Relaxed structures from a DFT study of gaseous ZrCp(NH2)2; name: diamido(cyclopentadienyl)zirconium

They can include metastable forms and fragments. An ion may have rearranged or come apart. Learned potentials proposed many of the starting structures.

The neutral form of ZrCp(NH2)2 (5 C, 9 H, 2 N and 1 Zr atoms, doublet), relaxed in ωB97X-D3(BJ):
17
pbc="F F F"
Zr 0.411 0.223 0.694
C 0.044 -1.202 -1.376
C 0.068 0.138 -1.821
C -1.035 0.822 -1.241
C -1.751 -0.118 -0.449
C -1.074 -1.368 -0.513
H 0.773 -1.974 -1.625
H 0.819 0.583 -2.475
H -1.309 1.862 -1.415
H -2.654 0.089 0.127
H -1.383 -2.296 -0.033
N -0.36 0.847 2.505
H -1.329 0.961 2.775
H 0.205 1.102 3.308
N 2.459 0.121 0.52
H 3.032 -0.154 -0.265
H 3.084 0.363 1.283

The cation of ZrCp(NH2)2 (5 C, 9 H, 2 N and 1 Zr atoms, charge +1, singlet), relaxed in ωB97X-D3(BJ):
17
pbc="F F F"
Zr 0.408 -0.154 0.806
C 0.071 -1.141 -1.441
C 0.075 0.268 -1.585
C -1.072 0.784 -0.907
C -1.78 -0.308 -0.349
C -1.058 -1.496 -0.652
H 0.809 -1.833 -1.851
H 0.811 0.857 -2.134
H -1.361 1.835 -0.852
H -2.705 -0.249 0.227
H -1.351 -2.511 -0.373
N -0.305 1.1 2.189
H -1.223 1.512 2.307
H 0.306 1.513 2.893
N 2.395 -0.11 0.596
H 2.989 -0.379 -0.18
H 2.993 0.313 1.304
